Relaxed crystal structures

KNiIO6 (P312), relaxed in r2SCAN+rVV10:
{"group": "P312", "cell": {"a": 4.939, "c": 5.992}, "sites": [["K", "1a", 0, 0, 0], ["Ni", "1d", "1/3", "2/3", 0.5], ["I", "1f", "2/3", "1/3", 0.5], ["O", "6l", 0.0032, 0.3766, 0.6758]]}

KNi2CoO6 (Cm), relaxed in r2SCAN+rVV10:
{"group": "Cm", "cell": {"a": 4.808, "b": 8.328, "c": 6.504, "beta": 103.99}, "sites": [["K", "2a", 0.167, 0, 0.5], ["Co", "2a", 0.0006, 0, -0.0039], ["Ni", "4b", 0.0018, 0.3332, -0.0013], ["O", "2a", 0.3863, 0, 0.1499], ["O", "4b", 0.3837, 0.3325, 0.1503], ["O", "2a", 0.6151, 0, 0.8455], ["O", "4b", 0.6199, 0.3315, 0.8456]]}

KNi2AlO6 (Cm), relaxed in r2SCAN+rVV10:
{"group": "Cm", "cell": {"a": 4.804, "b": 8.302, "c": 6.597, "beta": 104.53}, "sites": [["K", "2a", 0.167, 0, 0.5], ["Al", "2a", -0.0105, 0, -0.0079], ["Ni", "4b", -0.0076, 0.3332, -0.0023], ["O", "2a", 0.3806, 0, 0.148], ["O", "4b", 0.376, 0.3318, 0.1484], ["O", "2a", 0.6009, 0, 0.8451], ["O", "4b", 0.6094, 0.3306, 0.8445]]}

KNi2AlO6 (R-3), relaxed in r2SCAN+rVV10:
{"group": "R-3", "cell": {"a": 4.805, "c": 19.14}, "sites": [["Al", "3a", 0, 0, 0], ["K", "3b", 0, 0, 0.5], ["Ni", "6c", 0, 0, 0.3325], ["O", "18f", 0.3367, -0.0021, 0.0505]]}

KNi2AlO6 (P1), relaxed in r2SCAN+rVV10:
{"group": "P1", "cell": {"a": 4.803, "b": 4.809, "c": 6.554, "alpha": 83.3, "beta": 103.99, "gamma": 120.04}, "sites": [["K", "1a", 0.167, 0, 0.5], ["Ni", "1a", -0.0018, -0.0051, -0.0039], ["Al", "1a", 0.3333, 0.6608, 0.0005], ["Ni", "1a", 0.6664, 0.3285, -0.0012], ["O", "1a", 0.3822, 0.001, 0.15], ["O", "1a", 0.7224, 0.6638, 0.1504], ["O", "1a", 0.0452, 0.3238, 0.1504], ["O", "1a", 0.6179, -0.0019, 0.846], ["O", "1a", 0.9444, 0.6597, 0.846], ["O", "1a", 0.283, 0.3243, 0.8463]]}

KNi2AlO6 (P-31m), relaxed in r2SCAN+rVV10:
{"group": "P-31m", "cell": {"a": 4.791, "c": 6.437}, "sites": [["Al", "1a", 0, 0, 0], ["K", "1b", 0, 0, 0.5], ["Ni", "2c", "1/3", "2/3", 0], ["O", "6k", 0.3377, 0, 0.151]]}

K3Ni2O4 (Cmcm), relaxed in r2SCAN+rVV10:
{"group": "Cmcm", "cell": {"a": 5.995, "b": 8.905, "c": 10.489}, "sites": [["Ni", "4a", 0, 0, 0], ["Ni", "4c", 0, 0.0666, 0.25], ["O", "16h", 0.2023, 0.0641, 0.1187], ["K", "4c", 0, 0.7127, 0.25], ["K", "8f", 0, 0.3486, 0.07]]}

KNi2AlO6 (P63/mcm), relaxed in r2SCAN+rVV10:
{"group": "P6_3/mcm", "cell": {"a": 4.791, "c": 12.871}, "sites": [["Al", "2b", 0, 0, 0], ["K", "2a", 0, 0, 0.25], ["Ni", "4d", "1/3", "2/3", 0], ["O", "12k", 0.3377, 0, 0.0755]]}
